Relaxed crystal structures

W3MoSe8 (P-6m2), relaxed in r2SCAN+rVV10:
{"group": "P-6m2", "cell": {"a": 3.301, "c": 26.271}, "sites": [["W", "1a", 0, 0, 0], ["W", "2h", "1/3", "2/3", 0.2502], ["Mo", "1b", 0, 0, 0.5], ["Se", "2g", 0, 0, 0.1869], ["Se", "2g", 0, 0, 0.3136], ["Se", "2h", "1/3", "2/3", 0.0634], ["Se", "2h", "1/3", "2/3", 0.4369]]}

Pt3Se4 (R-3m), relaxed in r2SCAN+rVV10:
{"group": "R-3m", "cell": {"a": 3.741, "c": 34.63}, "sites": [["Pt", "3a", 0, 0, 0], ["Pt", "6c", 0, 0, 0.1436], ["Se", "6c", 0, 0, 0.296], ["Se", "6c", 0, 0, 0.4443]]}

PtSe2 (R-3m), relaxed in r2SCAN+rVV10:
{"group": "R-3m", "cell": {"a": 3.692, "c": 17.276}, "sites": [["Pt", "3a", 0, 0, 0], ["Se", "6c", 0, 0, 0.2568]]}

PtSe2 (R-3m), relaxed in r2SCAN:
{"group": "R-3m", "cell": {"a": 3.707, "c": 18.126}, "sites": [["Pt", "3a", 0, 0, 0], ["Se", "6c", 0, 0, 0.2606]]}
